Relaxed structures from a DFT study of these cases:
- an O vacancy with added 2 F near the interface of amorphous SiO2 on amorphous InGaZnO4
- an O vacancy near the interface of amorphous SiO2 on amorphous InGaZnO4

They can include metastable forms and reference structures, such as a clean host or a free molecule. Learned potentials proposed many of the starting structures, and made any amorphous part.

A periodic cell (F2Ga20In20O149Si35Zn20), relaxed in r2SCAN:
246
Lattice="11 0 0 0 11 0 0 0 26.3236" pbc="T T T"
Si 9.324 10.036 0.141
O 7.638 9.963 0.201
O 6.74 1.908 0.435
O 9.805 0.483 0.542
O 4.604 3.724 0.497
Zn 8.865 2.091 0.625
Zn 0.408 5.694 0.632
O 1.238 7.535 0.555
Ga 6.263 0.165 0.706
O 2.153 2.437 0.72
In 5.141 5.829 0.748
O 3.898 7.582 0.892
O 2.719 10.442 0.985
O 9.488 5.867 1.064
F 6.712 7.379 1.109
O 9.886 8.924 1.2
Zn 2.931 3.826 1.995
In 8.69 7.38 2.08
Ga 0.647 8.568 2.082
In 1.9 0.936 2.221
O 9.014 3.145 2.22
O 1.014 4.702 2.255
Zn 4.147 9.263 2.405
O 5.815 10.686 2.388
O 4.239 5.321 2.627
Ga 10.642 3.567 2.903
O 2.292 8.315 3.045
O 5.918 2.753 3.147
O 0.611 10.268 3.054
O 10.647 7.36 3.207
O 0.453 1.997 3.378
O 3.1 2.438 3.426
Zn 7.773 2.417 3.464
O 3.381 10.78 3.495
Ga 5.493 4.444 3.722
Zn 3.542 6.907 3.687
O 7.998 8.482 3.672
Zn 7.188 10.208 3.765
O 6.956 5.573 3.857
In 4.924 1.105 3.973
Zn 0.659 5.866 4.032
O 4.972 8.167 4.146
O 8.436 0.71 4.168
Ga 2.023 9.796 4.262
O 10.259 4.468 4.535
In 10.518 0.571 4.612
Zn 6.63 7.334 4.831
In 9.724 8.149 4.939
O 2.328 6.075 4.955
Ga 2.459 2.133 5.155
O 6.06 10.824 5.253
O 1.621 0.505 5.435
O 4.703 4.536 5.404
In 8.286 4.891 5.397
O 7.21 3.084 5.544
O 10.61 9.774 5.719
O 2.577 8.951 5.779
O 4.171 1.837 5.899
O 8.385 6.901 5.885
Zn 4.863 9.247 5.882
O 0.079 6.933 6.123
In 7.805 1.145 6.305
O 9.982 1.793 6.276
O 1.788 3.494 6.261
Zn 10.781 3.574 6.34
Ga 3.098 4.919 6.275
Ga 1.802 7.454 6.53
Ga 5.561 3.446 6.689
O 6.079 7.903 6.915
O 9.37 4.716 7.286
In 1.94 10.425 7.294
O 8.157 10.367 7.302
O 2.935 6.319 7.454
Ga 4.434 0.918 7.627
O 6.066 1.77 7.588
O 6.527 4.855 7.615
Ga 9.964 6.527 7.582
Zn 10.01 9.746 7.614
O 4.189 10.098 7.565
Ga 7.441 8.752 7.822
O 3.936 3.845 7.864
O 2.682 1.209 8.213
O 1.467 8.549 8.204
Zn 10.258 1.586 8.315
Zn 5.594 6.553 8.328
O 9.149 8.052 8.259
O 8.406 2.167 8.44
Ga 2.315 2.981 8.416
O 0.237 10.941 8.461
Ga 7.898 3.985 8.581
O 0.474 3.174 8.717
O 0.323 6.063 8.808
Ga 6.738 1.454 9.401
In 2.243 6.911 9.413
O 4.308 7.589 9.477
O 6.811 9.113 9.539
O 4.972 0.685 9.685
Ga 10.732 4.575 9.693
In 4.716 9.575 9.712
Zn 4.763 4.058 9.804
O 6.554 3.286 9.902
O 8.897 4.848 9.912
Zn 0.867 9.603 9.997
O 3.05 3.01 10.214
O 6.284 6.122 10.396
O 3.473 5.516 10.575
O 2.797 10.085 10.726
O 7.625 0.696 10.827
In 3.103 1.096 10.945
In 8.311 9.646 10.865
O 10.274 10.314 10.875
O 1.357 7.97 11.088
Ga 7.913 5.83 11.2
O 0.511 4.932 11.332
Ga 4.771 6.709 11.294
O 9.751 2.501 11.413
Zn 2.343 4.239 11.534
O 8.97 7.265 11.656
Ga 10.556 0.88 11.841
In 7.717 2.644 11.789
O 1.253 1.577 11.963
O 4.752 8.491 12.007
O 5.694 2.519 12.331
In 0.123 6.892 12.356
Zn 10.531 3.829 12.624
O 7.616 4.625 12.569
In 2.687 8.923 12.713
O 7.581 9.477 12.805
O 3.594 1.104 13.027
O 4.581 5.717 13.055
O 9.918 0.054 13.438
O 2.194 6.861 13.371
Si 5.099 1.529 13.505
O 2.47 4.164 13.46
Zn 8.513 7.898 13.521
Ga 5.759 9.19 13.481
O 5.933 0.131 13.596
O 10.272 5.492 13.671
O 10.402 8.39 13.716
Zn 7.907 0.204 13.757
O 1.367 10.154 13.758
In 5.961 4.207 13.884
Si 3.13 5.626 13.876
In 1.899 2.026 13.976
O 8.217 2.112 14.025
O 10.857 2.684 14.135
Si 10.835 9.886 14.166
O 6.643 7.741 14.357
O 4.095 9.214 14.484
O 5.099 2.512 14.763
Si 9.472 2.564 14.981
Si 9.782 5.472 15.211
O 8.664 6.658 15.387
O 6.371 5.295 15.516
O 3.442 5.679 15.464
O 9.114 4.044 15.553
Si 7.013 6.729 15.586
O 10.396 10.051 15.74
O 2.101 2.035 15.957
Si 4.089 9.727 16.041
O 9.762 1.587 16.232
O 0.04 5.739 16.175
O 5.393 10.675 16.189
O 7.92 10.836 16.408
O 2.767 10.537 16.465
Si 9.527 0.051 16.668
O 4.418 3.768 17.026
Si 3.627 5.151 16.988
O 6.687 7.421 17.004
Si 2.482 1.014 17.112
O 4.288 8.527 17.093
Si 6.52 0.249 17.17
O 6.319 1.839 17.406
O 2.139 4.973 17.62
Si 0.64 5.573 17.654
Si 4.953 2.568 17.935
O 4.489 6.151 17.938
Si 5.309 7.532 17.851
O 3.793 1.442 17.984
O 1.289 0.903 18.197
O 9.907 10.843 18.222
O 0.694 7.066 18.288
O 10.674 4.633 18.555
O 6.479 10.537 18.612
Si 10.959 0.757 19.071
O 10.193 2.157 19.325
O 5.816 8.086 19.297
O 5.265 3.162 19.417
Si 1.253 7.466 19.736
O 2.742 8.108 19.651
Si 10.441 3.662 19.822
Si 5.984 9.622 19.831
O 0.28 8.539 20.447
O 4.497 9.977 20.379
O 0.345 0.13 20.508
O 3.154 4.216 20.646
Si 4.732 3.93 20.719
O 9.181 4.183 20.723
O 1.32 6.156 20.662
O 0.716 3.638 20.807
O 5.413 5.394 20.918
Si 3.475 8.845 20.904
O 6.98 9.862 21.068
Si 1.778 4.745 21.269
Si 0.744 9.813 21.343
O 2.319 9.652 21.701
O 4.191 7.693 21.809
O 4.998 3.019 22.026
Si 5.109 6.401 22.155
Si 8.899 4.031 22.303
O 7.558 3.196 22.56
O 6.576 6.894 22.604
Si 6.995 10.463 22.585
O 6.261 0.894 22.721
O 9.009 8.132 22.765
O 0.024 9.824 22.775
O 1.831 4.978 22.877
O 8.564 10.725 22.948
Si 6.173 2.473 22.972
O 10.183 3.388 23.04
O 8.725 5.479 23.072
O 4.337 5.511 23.297
Si 8.034 6.951 23.256
Si 9.575 9.545 23.378
O 6.353 9.413 23.588
Si 2.955 5.077 24.038
O 5.824 2.826 24.519
Si 10.579 3.389 24.613
O 2.962 3.597 24.729
O 0.722 2.274 24.846
O 7.941 7.079 24.884
O 9.709 9.496 24.985
O 2.968 0.845 25.076
O 10.93 4.87 25.22
O 2.687 6.207 25.217
F 5.311 6.884 25.223
O 2.863 8.983 25.2
Si 2.246 2.295 25.42
O 9.136 3.125 25.359
In 6.433 8.586 25.398
In 8.69 5.224 25.637
Si 3.347 10.433 25.827
O 5.002 10.293 25.965
Si 5.96 3.216 26.085
Si 2.689 7.612 26.101
O 6.819 4.606 26.305

A periodic cell (F2Ga20In20O149Si35Zn20), relaxed in r2SCAN:
246
Lattice="11 0 0 0 11 0 0 0 26.3236" pbc="T T T"
Si 9.327 10.029 0.134
O 7.635 9.863 0.195
O 6.813 1.868 0.335
Zn 0.594 5.725 0.506
O 1.67 7.457 0.508
O 9.71 0.497 0.553
O 4.671 3.58 0.561
Ga 6.356 0.149 0.747
Zn 8.879 2.144 0.651
O 2.133 2.511 0.743
In 5.323 5.641 0.754
O 2.189 10.429 0.813
O 9.73 5.968 0.974
O 10.096 8.98 1.143
F 7.171 6.5 1.293
F 5.679 8.394 1.389
Ga 1.012 8.723 1.9
Zn 3.006 3.856 2.015
In 8.965 7.45 2.078
In 1.944 0.993 2.213
O 9.073 3.263 2.21
O 1.127 4.751 2.216
O 6.163 10.934 2.525
O 4.372 5.408 2.612
Zn 4.741 9.38 2.755
Ga 10.729 3.637 2.872
O 2.672 8.418 2.885
O 10.954 7.482 3.132
O 0.782 10.262 3.138
O 6.063 2.883 3.167
O 0.494 2.038 3.325
O 3.594 10.888 3.326
O 3.194 2.502 3.443
Zn 7.909 2.486 3.513
Zn 3.724 6.99 3.723
O 8.215 8.528 3.679
Ga 5.623 4.551 3.772
Zn 0.844 5.915 3.946
Zn 7.471 10.289 3.859
In 5.101 1.223 4
O 7.072 5.647 4.023
Ga 2.301 9.835 4.158
O 8.622 0.822 4.257
O 5.165 8.209 4.328
O 10.399 4.547 4.516
In 10.703 0.634 4.67
O 2.482 6.14 4.93
Zn 6.868 7.41 4.936
In 10.001 8.218 4.882
Ga 2.624 2.216 5.187
O 6.225 10.879 5.286
O 1.812 0.57 5.388
O 4.804 4.57 5.43
In 8.435 4.937 5.454
O 7.342 3.125 5.591
O 2.685 9.026 5.729
O 10.642 9.879 5.82
O 4.328 1.895 5.919
O 8.654 6.976 5.917
Zn 5.08 9.323 5.998
O 0.255 6.999 6.118
O 10.164 1.872 6.327
O 1.922 3.569 6.274
Zn 10.925 3.663 6.338
Ga 3.215 4.992 6.285
In 7.968 1.216 6.373
Ga 1.955 7.536 6.529
Ga 5.678 3.489 6.719
O 6.262 7.931 6.975
O 9.512 4.77 7.319
In 2.028 10.494 7.256
O 3.071 6.392 7.454
Ga 10.053 6.632 7.528
O 8.207 10.493 7.508
O 6.183 1.815 7.627
O 6.649 4.898 7.64
O 4.285 10.142 7.589
Ga 4.553 0.96 7.679
Zn 10.078 9.846 7.701
O 4.059 3.909 7.902
Ga 7.563 8.814 7.923
O 2.788 1.276 8.187
O 1.608 8.622 8.187
O 9.271 8.128 8.325
Zn 10.41 1.675 8.354
Ga 2.442 3.047 8.445
Zn 5.688 6.591 8.371
O 0.374 0.014 8.491
O 8.536 2.212 8.468
Ga 7.992 4.011 8.617
O 0.606 3.261 8.75
O 0.401 6.158 8.794
Ga 6.865 1.447 9.418
In 2.311 6.967 9.411
O 4.379 7.622 9.5
O 6.869 9.064 9.627
O 5.065 0.704 9.698
Ga 10.799 4.674 9.662
Zn 4.876 4.104 9.848
In 4.789 9.602 9.755
O 6.658 3.284 9.93
O 8.964 4.909 9.932
Zn 0.956 9.652 9.99
O 3.164 3.037 10.245
O 6.276 6.062 10.427
O 3.483 5.557 10.583
O 2.865 10.115 10.74
O 10.327 10.318 10.847
O 7.697 0.678 10.872
In 8.386 9.601 10.929
In 3.162 1.124 10.961
O 1.395 8.008 11.096
Ga 7.93 5.833 11.221
O 0.544 4.971 11.331
Ga 4.781 6.723 11.322
O 9.776 2.523 11.41
Zn 2.373 4.259 11.524
O 8.959 7.295 11.668
Ga 10.575 0.895 11.804
In 7.745 2.65 11.82
O 1.277 1.595 11.942
O 4.764 8.491 12.041
O 5.708 2.497 12.344
In 0.143 6.907 12.349
Zn 10.578 3.837 12.611
O 7.61 4.637 12.59
In 2.692 8.935 12.725
O 7.581 9.458 12.849
O 3.6 1.096 13.046
O 4.561 5.709 13.079
O 9.922 0.06 13.391
O 2.18 6.86 13.386
Si 5.104 1.522 13.529
O 2.446 4.155 13.454
Ga 5.747 9.188 13.528
O 5.925 0.118 13.645
O 10.232 5.502 13.643
Zn 8.509 7.877 13.566
Zn 7.905 0.197 13.713
O 10.406 8.395 13.691
O 1.364 10.176 13.757
In 5.946 4.204 13.885
Si 3.103 5.613 13.89
In 1.889 2.007 13.971
O 8.205 2.093 13.998
O 10.848 2.684 14.139
Si 10.826 9.896 14.136
O 6.606 7.729 14.386
O 4.052 9.214 14.5
O 5.096 2.514 14.777
Si 9.451 2.547 14.962
Si 9.736 5.452 15.18
O 8.625 6.646 15.389
O 9.063 4.025 15.517
O 6.341 5.271 15.534
O 3.386 5.638 15.483
Si 6.968 6.711 15.608
O 10.35 10.04 15.698
O 2.097 2.008 15.95
O 10.997 5.686 16.145
Si 4.018 9.683 16.07
O 9.697 1.557 16.211
O 5.347 10.583 16.258
O 7.873 10.764 16.442
O 2.708 10.507 16.514
Si 9.477 0.015 16.643
O 4.357 3.718 17.038
Si 3.545 5.09 17.003
O 6.612 7.384 17.029
Si 2.436 1.002 17.132
O 4.183 8.44 17.077
Si 6.484 0.171 17.219
O 6.283 1.767 17.387
O 2.047 4.908 17.62
Si 0.544 5.504 17.641
Si 4.932 2.515 17.92
Si 5.216 7.472 17.853
O 3.755 1.407 18.008
O 4.405 6.087 17.958
O 1.218 0.969 18.199
O 9.885 10.785 18.181
O 0.58 6.998 18.273
O 10.534 4.578 18.519
O 6.443 10.496 18.69
Si 10.877 0.743 19.045
O 10.017 2.095 19.305
O 5.695 8.037 19.302
O 5.332 3.109 19.383
O 2.613 8.093 19.614
Si 1.153 7.391 19.715
Si 10.284 3.606 19.791
Si 5.874 9.557 19.867
O 3.092 4.055 20.373
O 4.372 9.943 20.36
O 0.256 0.063 20.455
O 0.162 8.429 20.457
Si 4.67 3.87 20.626
O 1.302 6.048 20.595
O 0.62 3.523 20.684
O 9.077 4.16 20.755
O 5.257 5.369 20.86
Si 3.335 8.821 20.879
Si 1.748 4.58 21.071
O 6.803 9.676 21.175
Si 0.6 9.745 21.307
O 2.172 9.6 21.691
O 4.034 7.65 21.777
O 4.89 3.008 21.975
Si 5 6.389 22.088
Si 8.765 4 22.341
O 6.455 6.933 22.491
O 6.09 0.807 22.598
O 7.455 3.096 22.575
O 1.91 4.656 22.67
O 10.817 9.8 22.697
Si 6.77 10.345 22.669
Si 6.038 2.376 22.909
O 8.872 8.032 22.92
O 10.092 3.406 23.04
O 8.329 10.605 23.072
O 8.503 5.422 23.163
O 4.351 5.52 23.321
Si 7.807 6.903 23.332
Si 9.432 9.484 23.417
O 6.052 9.402 23.741
Si 2.883 5.063 23.872
O 5.625 2.611 24.46
Si 10.565 3.462 24.595
O 2.315 6.402 24.615
O 0.719 2.354 24.823
O 2.923 3.758 24.847
O 7.507 7.016 24.943
O 9.735 9.482 24.993
O 2.945 0.952 25.1
O 10.957 4.948 25.125
O 2.93 9.097 25.073
Si 2.22 2.392 25.445
O 9.172 3.208 25.418
Si 2.798 7.566 25.635
In 6.058 8.571 25.576
In 8.66 5.279 25.73
Si 3.2 10.522 25.869
Si 5.926 3.078 25.975
O 6.751 4.497 25.962
O 4.381 7.145 25.964
O 4.823 10.45 26.236

A periodic cell (F2Ga20In20O149Si35Zn20, charge +1, net moment 1 μB), relaxed in r2SCAN:
246
Lattice="11 0 0 0 11 0 0 0 26.3236" pbc="T T T"
Si 9.331 10.044 0.121
O 7.635 9.87 0.181
O 6.789 1.873 0.342
Zn 0.596 5.724 0.496
O 1.677 7.445 0.521
O 9.701 0.503 0.588
Zn 8.864 2.147 0.635
O 4.656 3.598 0.577
Ga 6.347 0.147 0.744
O 2.112 2.487 0.753
In 5.336 5.661 0.772
O 2.148 10.395 0.827
O 9.742 5.954 1.001
O 10.108 8.984 1.117
F 7.193 6.504 1.309
F 5.692 8.384 1.397
Ga 1.031 8.756 1.87
Zn 3.028 3.842 1.988
In 8.987 7.468 2.07
In 1.93 0.986 2.224
O 9.1 3.25 2.211
O 1.145 4.744 2.214
O 6.161 10.937 2.529
O 4.385 5.42 2.628
Zn 4.727 9.387 2.734
Ga 10.749 3.635 2.876
O 2.679 8.428 2.889
O 10.966 7.504 3.133
O 6.084 2.888 3.192
O 0.78 10.275 3.156
O 3.583 10.897 3.334
O 0.531 2.058 3.391
O 3.222 2.514 3.446
Zn 7.923 2.464 3.484
Zn 3.734 6.999 3.721
O 8.225 8.534 3.687
Ga 5.629 4.558 3.78
Zn 0.865 5.928 3.899
Zn 7.466 10.291 3.86
In 5.096 1.23 3.995
O 7.078 5.653 4.029
Ga 2.298 9.83 4.164
O 8.622 0.823 4.266
O 5.17 8.228 4.324
O 10.415 4.557 4.522
In 10.7 0.635 4.696
O 2.476 6.16 4.934
Zn 6.871 7.421 4.919
In 10.009 8.214 4.886
Ga 2.619 2.227 5.172
O 6.224 10.903 5.301
O 1.817 0.586 5.421
O 4.809 4.589 5.439
In 8.458 4.942 5.426
O 7.334 3.148 5.645
O 2.708 9.034 5.741
O 10.678 9.867 5.827
O 4.326 1.907 5.937
O 8.653 6.981 5.939
Zn 5.067 9.334 5.991
O 0.246 7 6.144
O 10.122 1.888 6.343
O 1.923 3.566 6.291
Zn 10.919 3.669 6.34
Ga 3.211 5.004 6.276
In 7.928 1.217 6.372
Ga 1.952 7.538 6.515
Ga 5.679 3.501 6.725
O 6.255 7.946 6.964
O 9.475 4.764 7.331
In 2.054 10.503 7.263
O 3.063 6.396 7.455
Ga 10.035 6.633 7.544
O 8.247 10.491 7.465
O 4.303 10.169 7.605
Ga 4.573 0.985 7.668
O 6.188 1.842 7.695
O 6.601 4.891 7.722
Zn 10.105 9.839 7.701
O 4.044 3.914 7.892
Ga 7.566 8.836 7.883
O 1.599 8.629 8.188
O 2.823 1.274 8.277
Zn 10.394 1.673 8.336
Ga 2.424 3.064 8.416
Zn 5.675 6.626 8.355
O 9.254 8.135 8.364
O 0.397 0.038 8.475
O 8.521 2.203 8.572
Ga 8.001 4.017 8.609
O 0.591 3.259 8.736
O 0.373 6.148 8.818
In 2.293 6.962 9.4
Ga 6.874 1.465 9.532
O 4.361 7.659 9.486
O 6.871 9.148 9.583
Ga 10.801 4.648 9.699
O 5.107 0.71 9.786
Zn 4.865 4.14 9.775
In 4.793 9.625 9.762
O 6.632 3.304 10.026
O 8.955 4.901 9.955
Zn 0.956 9.637 9.956
O 3.149 3.072 10.235
O 6.303 6.172 10.401
O 3.527 5.576 10.549
O 2.85 10.107 10.731
O 10.276 10.305 10.726
In 3.092 1.128 10.822
In 8.429 9.431 10.883
O 7.747 0.772 11.069
O 1.396 8.019 11.098
Ga 7.945 5.92 11.168
O 0.608 4.993 11.321
Ga 4.782 6.783 11.279
O 9.882 2.633 11.389
Ga 10.485 0.901 11.643
Zn 2.466 4.291 11.552
O 8.997 7.345 11.641
In 7.869 2.849 11.815
O 1.232 1.461 11.867
O 4.759 8.527 12.039
In 0.176 6.894 12.35
O 5.736 2.626 12.495
O 7.594 4.79 12.586
Zn 10.879 3.8 12.692
In 2.687 8.97 12.707
O 7.532 9.408 12.776
O 3.595 1.096 12.94
O 4.527 5.807 13.067
O 9.902 0.064 13.268
Zn 7.871 0.285 13.266
O 2.385 4.267 13.445
O 2.162 6.968 13.438
Si 5.059 1.475 13.479
Ga 5.739 9.18 13.543
O 5.915 0.128 13.624
O 10.272 5.483 13.623
Zn 8.511 7.901 13.59
O 10.417 8.419 13.644
In 5.942 4.407 13.827
O 1.327 10.26 13.808
In 1.718 1.495 13.934
O 8.211 2.12 13.892
Si 3.062 5.683 13.897
Si 10.753 9.927 14.095
O 10.878 2.587 14.179
O 6.612 7.773 14.462
O 4.023 9.256 14.492
O 5.112 2.598 14.669
Si 9.421 2.521 14.919
Si 9.758 5.434 15.154
O 9.059 4.013 15.45
O 8.649 6.642 15.352
O 3.418 5.676 15.478
O 6.358 5.288 15.553
O 10.246 10.063 15.633
Si 7.005 6.727 15.654
O 2.348 1.854 15.79
O -0.001 5.651 16.14
Si 4.008 9.646 16.092
O 9.568 1.543 16.185
O 5.285 10.621 16.257
O 7.808 10.695 16.548
Si 9.395 0.002 16.641
O 2.685 10.402 16.625
O 4.358 3.684 16.963
Si 3.559 5.08 16.983
O 4.258 8.371 17.03
Si 2.466 0.959 17.109
O 6.683 7.33 17.11
Si 6.423 0.162 17.257
O 6.244 1.77 17.374
O 2.061 4.881 17.591
Si 0.551 5.468 17.637
Si 4.906 2.521 17.931
Si 5.252 7.426 17.884
O 1.158 1.087 18.046
O 3.73 1.41 18.036
O 4.438 6.037 17.963
O 9.911 10.771 18.144
O 0.578 6.961 18.267
O 10.553 4.531 18.509
O 6.313 10.519 18.733
Si 10.896 0.753 18.984
O 10.004 2.067 19.313
O 5.668 8.028 19.331
O 5.294 3.155 19.369
O 2.58 8.037 19.649
Si 1.103 7.366 19.727
Si 10.285 3.577 19.796
Si 5.805 9.55 19.911
O 0.392 0.051 20.343
O 3.079 4.13 20.375
O 0.108 8.431 20.423
O 4.302 9.903 20.413
Si 4.649 3.901 20.634
O 1.199 6.033 20.631
O 0.624 3.488 20.689
O 9.075 4.144 20.746
O 5.282 5.375 20.89
Si 3.282 8.765 20.927
Si 1.715 4.581 21.091
O 6.75 9.684 21.205
Si 0.571 9.745 21.265
O 2.108 9.519 21.742
O 3.996 7.607 21.821
O 4.854 3.012 21.966
Si 4.994 6.374 22.13
Si 8.746 4.001 22.332
O 6.432 6.954 22.543
O 6.032 0.824 22.609
O 7.424 3.111 22.564
O 10.714 9.902 22.601
O 1.895 4.642 22.687
Si 6.7 10.358 22.697
Si 6.006 2.395 22.91
O 8.855 8.058 22.928
O 10.068 3.401 23.038
O 8.498 5.433 23.139
O 8.247 10.62 23.125
O 4.348 5.481 23.347
Si 7.811 6.909 23.34
Si 9.393 9.526 23.404
O 5.961 9.425 23.764
Si 2.875 5.034 23.888
O 5.604 2.641 24.465
Si 10.539 3.458 24.591
O 2.313 6.371 24.641
O 0.684 2.343 24.836
O 2.901 3.725 24.859
O 7.528 7.02 24.958
O 9.76 9.537 24.97
O 2.908 0.923 25.116
O 10.933 4.943 25.128
O 2.917 9.08 25.081
O 9.141 3.213 25.411
Si 2.186 2.366 25.452
Si 2.8 7.548 25.641
In 6.057 8.566 25.578
In 8.659 5.284 25.752
Si 3.175 10.498 25.884
Si 5.908 3.091 25.983
O 6.745 4.503 25.986
O 4.386 7.144 25.969
O 4.789 10.442 26.283

A periodic cell (F2Ga20In20O149Si35Zn20, charge +2), relaxed in r2SCAN:
246
Lattice="11 0 0 0 11 0 0 0 26.3236" pbc="T T T"
Si 9.314 10.052 0.137
O 7.623 9.875 0.194
O 6.788 1.879 0.353
Zn 0.6 5.72 0.478
O 1.672 7.447 0.518
O 9.68 0.505 0.638
O 4.661 3.609 0.576
Ga 6.339 0.153 0.739
Zn 8.852 2.157 0.656
O 2.123 2.49 0.739
In 5.342 5.669 0.753
O 2.14 10.389 0.821
O 9.739 5.944 0.968
O 10.1 8.988 1.125
F 7.196 6.466 1.345
F 5.703 8.363 1.401
Ga 1.031 8.756 1.853
Zn 3.038 3.838 1.971
In 8.985 7.452 2.052
In 1.93 0.989 2.206
O 9.086 3.248 2.238
O 1.144 4.741 2.206
O 6.156 10.935 2.527
O 4.385 5.427 2.618
Zn 4.724 9.381 2.712
Ga 10.749 3.64 2.873
O 2.688 8.426 2.882
O 10.969 7.495 3.118
O 6.076 2.893 3.185
O 0.779 10.265 3.154
O 3.588 10.89 3.323
O 0.517 2.05 3.365
O 3.21 2.505 3.437
Zn 7.913 2.493 3.534
Zn 3.738 6.994 3.707
O 8.228 8.533 3.671
Ga 5.623 4.566 3.767
Zn 7.469 10.286 3.834
Zn 0.876 5.925 3.881
In 5.093 1.231 3.98
O 7.071 5.656 4.05
Ga 2.304 9.829 4.152
O 8.614 0.82 4.282
O 5.178 8.228 4.331
O 10.418 4.559 4.521
In 10.709 0.628 4.669
O 2.479 6.165 4.936
Zn 6.883 7.425 4.923
In 10.016 8.221 4.861
Ga 2.624 2.221 5.172
O 6.236 10.881 5.282
O 1.812 0.577 5.409
O 4.804 4.572 5.429
In 8.456 4.948 5.445
O 7.36 3.133 5.609
O 2.696 9.035 5.734
O 10.624 9.886 5.827
O 4.328 1.888 5.922
O 8.656 6.993 5.923
Zn 5.072 9.325 5.987
O 0.246 7.027 6.135
O 10.164 1.874 6.345
O 1.932 3.566 6.287
Zn 10.934 3.679 6.322
Ga 3.218 4.997 6.279
In 7.953 1.211 6.376
Ga 1.964 7.524 6.491
Ga 5.686 3.498 6.713
O 6.269 7.945 6.969
O 9.513 4.78 7.326
In 2.048 10.502 7.255
O 3.071 6.402 7.449
Ga 10.046 6.652 7.533
O 6.193 1.828 7.637
O 4.313 10.149 7.58
O 8.194 10.523 7.561
Ga 4.565 0.97 7.671
O 6.639 4.902 7.66
Zn 10.067 9.855 7.69
O 4.066 3.916 7.9
Ga 7.558 8.828 7.935
O 2.804 1.267 8.233
O 1.61 8.653 8.204
Zn 10.413 1.693 8.346
O 9.267 8.148 8.345
Ga 2.449 3.056 8.433
Zn 5.673 6.593 8.351
O 0.367 0.029 8.501
O 8.551 2.223 8.491
Ga 7.997 4.025 8.615
O 0.612 3.264 8.756
O 0.395 6.175 8.8
Ga 6.88 1.438 9.425
In 2.308 6.972 9.396
O 4.381 7.623 9.489
O 6.872 9.053 9.646
O 5.094 0.691 9.711
Ga 10.795 4.683 9.652
Zn 4.894 4.124 9.829
In 4.796 9.597 9.768
O 6.672 3.269 9.948
O 8.959 4.92 9.941
Zn 0.952 9.633 9.956
O 3.184 3.054 10.239
O 6.248 6.037 10.43
O 3.456 5.578 10.577
O 2.852 10.113 10.722
O 10.339 10.316 10.817
O 7.73 0.676 10.901
In 3.15 1.125 10.908
In 8.413 9.533 10.935
O 1.373 8.027 11.086
Ga 7.913 5.852 11.21
O 0.533 4.976 11.328
Ga 4.763 6.727 11.321
O 9.796 2.532 11.397
Zn 2.37 4.263 11.508
O 8.929 7.325 11.667
Ga 10.586 0.894 11.784
In 7.771 2.687 11.819
O 1.28 1.599 11.917
O 4.755 8.5 12.034
O 5.732 2.506 12.365
In 0.151 6.909 12.357
Zn 10.601 3.844 12.616
O 7.613 4.66 12.592
In 2.683 8.958 12.723
O 7.577 9.458 12.866
O 3.605 1.08 13.001
O 4.543 5.708 13.066
O 9.893 0.048 13.343
O 2.422 4.159 13.437
O 2.173 6.87 13.368
Si 5.092 1.504 13.508
Ga 5.722 9.177 13.541
O 5.928 0.114 13.643
O 10.233 5.504 13.636
Zn 8.5 7.873 13.596
Zn 7.901 0.205 13.686
O 10.393 8.402 13.674
O 1.336 10.205 13.735
In 1.89 1.997 13.945
In 5.939 4.237 13.865
Si 3.084 5.613 13.885
O 8.194 2.089 13.984
O 10.833 2.664 14.116
Si 10.804 9.904 14.126
O 6.591 7.705 14.358
O 4.035 9.224 14.495
O 5.062 2.536 14.733
Si 9.439 2.546 14.957
Si 9.734 5.454 15.179
O 8.613 6.65 15.363
O 9.048 4.028 15.487
O 6.339 5.261 15.531
O 3.379 5.634 15.47
Si 6.955 6.707 15.609
O 10.311 10.053 15.673
O 2.134 2.016 15.917
O 10.981 5.686 16.148
Si 3.999 9.689 16.078
O 9.685 1.559 16.199
O 5.327 10.593 16.244
O 7.848 10.777 16.433
O 2.685 10.515 16.503
Si 9.451 0.021 16.646
O 4.354 3.717 17.018
Si 3.531 5.087 16.998
O 6.59 7.393 17.012
Si 2.422 1.011 17.126
O 4.165 8.443 17.073
Si 6.46 0.176 17.222
O 6.256 1.774 17.375
O 2.032 4.897 17.602
Si 0.531 5.502 17.651
Si 4.915 2.525 17.931
O 4.395 6.085 17.944
Si 5.198 7.476 17.857
O 3.732 1.417 18.006
O 1.174 1.012 18.146
O 9.871 10.79 18.174
O 0.578 6.996 18.273
O 10.52 4.574 18.518
O 6.416 10.499 18.686
Si 10.859 0.759 19.037
O 9.989 2.1 19.307
O 5.689 8.039 19.296
O 5.309 3.122 19.387
O 2.603 8.075 19.629
Si 1.134 7.391 19.725
Si 10.265 3.61 19.799
Si 5.855 9.56 19.871
O 0.286 0.075 20.425
O 3.075 4.086 20.365
O 0.144 8.444 20.447
O 4.35 9.937 20.355
Si 4.648 3.888 20.633
O 1.255 6.049 20.611
O 0.605 3.518 20.686
O 9.061 4.173 20.763
O 5.253 5.378 20.87
Si 3.32 8.815 20.89
Si 1.726 4.584 21.076
O 6.782 9.685 21.179
Si 0.592 9.757 21.296
O 2.156 9.593 21.701
O 4.029 7.655 21.794
O 4.854 3.023 21.983
Si 4.993 6.394 22.102
Si 8.742 4.011 22.347
O 6.447 6.94 22.516
O 6.065 0.828 22.588
O 7.419 3.13 22.587
O 1.898 4.646 22.675
O 10.789 9.84 22.673
Si 6.743 10.366 22.666
Si 6.009 2.393 22.91
O 10.061 3.391 23.043
O 8.864 8.055 22.952
O 8.298 10.627 23.077
O 8.506 5.434 23.191
O 4.343 5.517 23.333
Si 7.804 6.918 23.346
Si 9.417 9.522 23.413
O 6.015 9.436 23.748
Si 2.881 5.037 23.872
O 5.601 2.614 24.471
Si 10.554 3.438 24.585
O 2.306 6.358 24.651
O 0.702 2.329 24.823
O 2.916 3.724 24.841
O 7.502 7.028 24.964
O 9.742 9.56 24.989
O 2.922 0.919 25.114
O 10.944 4.929 25.115
O 2.91 9.076 25.072
Si 2.204 2.365 25.436
O 9.171 3.201 25.435
Si 2.795 7.545 25.634
In 6.047 8.579 25.563
In 8.659 5.282 25.705
Si 3.171 10.492 25.876
Si 5.908 3.091 25.977
O 6.75 4.499 25.97
O 4.382 7.154 25.966
O 4.785 10.425 26.289
